Relaxed structures from a DFT study of RuCp2 adsorbed on bare bixbyite In2O3(111)

They can include metastable forms and reference structures, such as a clean host or a free molecule. Learned potentials proposed many of the starting structures, and made any amorphous part.

A slab (C10H10In48O72Ru), relaxed in r2SCAN+rVV10 with the first 40 atoms held:
141
Lattice="14.3236 0 0 -7.1618 12.4046 0 0 0 29" pbc="T T F"
O -0.072 6.263 5
O 1.769 9.211 5
O -1.705 9.331 5
O 3.417 6.011 5.369
O -3.668 6.436 5.37
O 0.243 12.359 5.369
O 10.505 0.03 5.508
O 8.788 2.981 5.468
O 1.933 3.287 5.507
O 5.347 3.3 5.468
O 7.343 6.12 5.468
O 9.039 9.083 5.508
In -0.003 8.268 5.784
In 6.966 1.944 5.857
In 9.152 5.06 5.857
In 5.36 5.396 5.857
In -1.804 5.543 5.966
In 3.259 8.071 5.965
In -1.462 11.191 5.966
In 10.611 2.016 6.104
In 3.6 2.203 6.105
In 1.517 5.307 6.093
In 7.268 8.181 6.105
In -3.327 8.433 6.094
In 1.802 11.065 6.093
In 0.326 2.225 6.333
In -5.4 11.005 6.333
In 5.066 11.575 6.333
O 1.904 0.682 6.372
O 12.775 1.308 6.37
O 6.798 10.41 6.373
O 5.116 0.781 6.595
O 11.085 4.04 6.595
O 5.277 7.579 6.595
O -0.346 4.232 6.854
O 3.665 9.989 6.854
O -3.326 10.585 6.854
O 1.596 7.308 7.069
O -1.633 7.364 7.07
O 0.03 10.133 7.069
O 7.217 2.202 7.957
O 5.452 5.052 7.959
O 8.807 5.156 7.957
O 10.517 1.815 8.233
O 3.472 2.385 8.236
O 7.488 8.2 8.233
O 1.929 4.869 8.374
O -3.92 8.292 8.363
O 1.976 11.64 8.365
O 0.306 1.988 8.47
O -5.599 11.141 8.466
O 5.279 11.679 8.469
In 2.045 0.826 8.828
In 5.351 1.286 8.76
In 12.579 1.358 8.835
In 10.528 3.987 8.753
In 5.601 7.123 8.753
In 6.85 10.217 8.821
In -0.003 4.135 8.977
In 7.16 4.135 8.971
In -3.589 10.334 8.968
In 3.574 10.332 8.974
In 1.741 6.914 9.118
In -2.051 7.441 9.114
In 0.307 10.453 9.127
In 8.713 1.142 9.187
In 3.79 4.28 9.194
In 8.97 6.976 9.19
O -0.308 6.285 9.489
O 1.892 8.985 9.494
O -1.584 9.528 9.46
O -1.936 3.401 9.584
O 5.183 9.027 9.576
O -3.256 12.375 9.579
O 6.828 0.076 9.725
O 10.852 5.882 9.713
O 3.802 6.452 9.717
O 5.512 3.119 9.988
O 8.867 3.229 9.985
O 7.1 6.07 9.989
O 1.63 0.905 10.88
O 12.715 0.958 10.888
O 7.133 10.539 10.871
O 0.34 4.036 11.099
O -3.845 10.087 11.087
O 3.501 10.68 11.092
O 9.057 0.705 11.32
O 3.237 4.227 11.357
O 9.203 7.484 11.351
O 0.346 10.268 11.476
In -0.327 6.046 11.621
O 1.542 6.972 11.622
O -1.908 7.588 11.588
In 2.088 9.119 11.648
In -1.771 9.671 11.59
In 10.722 6.064 11.841
In 3.708 6.255 11.845
In 5.363 9.601 11.83
In -3.833 12.24 11.849
In 7.088 0.063 11.87
In -1.526 2.958 11.859
In 11.049 0.183 11.991
In 1.8 2.726 11.983
In 8.622 9.481 11.978
In 8.965 2.868 12.08
In 5.174 3.204 12.086
In 7.356 6.321 12.088
In -7.16 12.403 12.157
O -1.936 4.98 12.449
O 3.828 8.237 12.447
O -1.882 11.584 12.443
O 6.982 2.147 12.492
O 8.977 4.966 12.488
O 5.533 5.286 12.488
O 3.666 1.833 12.588
O 10.903 2.25 12.612
O 6.92 8.314 12.585
O -5.456 11.341 12.948
O 0.068 2.004 12.954
O 5.404 11.452 12.951
H 3.76 10.444 14.402
H 10.055 0.589 14.547
H 1.591 8.814 14.53
C 1.57 9.896 14.507
C 2.726 10.75 14.466
C 2.268 12.109 14.518
H -0.624 10.397 14.639
C 0.404 10.724 14.6
C 0.83 12.095 14.586
H 7.351 0.557 14.677
Ru 1.661 11.083 16.328
H 10.381 0.441 18.049
H 3.921 10.245 17.963
C 2.916 10.628 18.045
H 1.668 8.769 18.104
C 1.721 9.847 18.118
C 2.544 12.005 18.092
H 7.694 0.574 18.238
C 0.612 10.741 18.207
C 1.121 12.075 18.19
H -0.427 10.459 18.276

A slab (C10H10In48O72Ru), relaxed in r2SCAN+rVV10 with the first 40 atoms held:
141
Lattice="14.3236 0 0 -7.1618 12.4046 0 0 0 29" pbc="T T F"
O -0.072 6.263 5
O 1.769 9.211 5
O -1.705 9.331 5
O 3.417 6.011 5.369
O -3.668 6.436 5.37
O 0.243 12.359 5.369
O 10.505 0.03 5.508
O 8.788 2.981 5.468
O 1.933 3.287 5.507
O 5.347 3.3 5.468
O 7.343 6.12 5.468
O 9.039 9.083 5.508
In -0.003 8.268 5.784
In 6.966 1.944 5.857
In 9.152 5.06 5.857
In 5.36 5.396 5.857
In -1.804 5.543 5.966
In 3.259 8.071 5.965
In -1.462 11.191 5.966
In 10.611 2.016 6.104
In 3.6 2.203 6.105
In 1.517 5.307 6.093
In 7.268 8.181 6.105
In -3.327 8.433 6.094
In 1.802 11.065 6.093
In 0.326 2.225 6.333
In -5.4 11.005 6.333
In 5.066 11.575 6.333
O 1.904 0.682 6.372
O 12.775 1.308 6.37
O 6.798 10.41 6.373
O 5.116 0.781 6.595
O 11.085 4.04 6.595
O 5.277 7.579 6.595
O -0.346 4.232 6.854
O 3.665 9.989 6.854
O -3.326 10.585 6.854
O 1.596 7.308 7.069
O -1.633 7.364 7.07
O 0.03 10.133 7.069
O 7.219 2.203 7.956
O 5.458 5.05 7.956
O 8.808 5.158 7.957
O 10.519 1.816 8.232
O 3.47 2.384 8.234
O 7.488 8.203 8.234
O 1.929 4.867 8.371
O -3.92 8.295 8.367
O 1.977 11.64 8.368
O 0.308 1.986 8.469
O -5.598 11.139 8.468
O 5.278 11.679 8.47
In 2.045 0.824 8.83
In 5.348 1.289 8.753
In 12.58 1.359 8.831
In 10.529 3.989 8.754
In 5.603 7.126 8.752
In 6.849 10.219 8.827
In -0.002 4.133 8.973
In 7.161 4.136 8.972
In -3.583 10.335 8.973
In 3.573 10.332 8.981
In 1.738 6.911 9.121
In -2.053 7.442 9.114
In 0.31 10.447 9.126
In 8.716 1.145 9.181
In 3.793 4.279 9.185
In 8.97 6.978 9.191
O -0.318 6.278 9.479
O 1.892 8.988 9.497
O -1.579 9.527 9.47
O -1.935 3.4 9.581
O 5.182 9.031 9.58
O -3.254 12.376 9.58
O 6.824 0.07 9.706
O 10.849 5.884 9.716
O 3.808 6.446 9.704
O 5.512 3.116 9.985
O 8.867 3.23 9.984
O 7.1 6.072 9.99
O 1.631 0.903 10.881
O 12.727 0.957 10.882
O 7.129 10.539 10.879
O 0.343 4.033 11.096
O -3.837 10.088 11.096
O 3.489 10.683 11.109
O 9.048 0.705 11.317
O 3.238 4.22 11.35
O 9.203 7.488 11.353
O 0.348 10.265 11.499
In -0.335 6.038 11.609
O 1.545 6.95 11.557
O -1.905 7.585 11.593
In -1.762 9.668 11.606
In 2.083 9.095 11.655
In 7.057 0.101 11.834
In 10.721 6.065 11.844
In 3.719 6.24 11.827
In 5.356 9.606 11.846
In -1.519 2.96 11.856
In -3.833 12.238 11.852
In 11.059 0.204 11.984
In 1.801 2.724 11.985
In 8.623 9.482 11.982
In 8.963 2.872 12.083
In 5.169 3.205 12.086
In 7.357 6.325 12.09
In -7.159 12.403 12.16
O -1.937 4.979 12.445
O 3.833 8.219 12.421
O -1.875 11.589 12.447
O 6.979 2.155 12.474
O 8.976 4.97 12.485
O 5.537 5.284 12.486
O 3.666 1.83 12.584
O 10.905 2.259 12.583
O 6.918 8.316 12.592
O 0.069 2.002 12.953
O -5.457 11.341 12.951
O 5.395 11.46 12.956
H 1.941 11.221 13.066
H 1.437 7.378 13.754
C 1.831 11.348 14.132
H -0.414 11.419 14.409
C 1.541 7.675 14.787
H 3.957 11.399 14.836
C 0.582 11.465 14.833
H 3.761 7.769 15.049
C 2.902 11.457 15.075
H -0.584 7.826 15.487
C 2.777 7.846 15.487
Ru 1.666 9.722 15.566
C 0.47 7.893 15.707
C 0.893 11.656 16.213
C 2.313 11.647 16.359
C 2.466 8.158 16.844
C 1.043 8.191 16.98
H 0.173 11.779 17.007
H 2.854 11.758 17.286
H 3.182 8.349 17.628
H 0.498 8.406 17.886
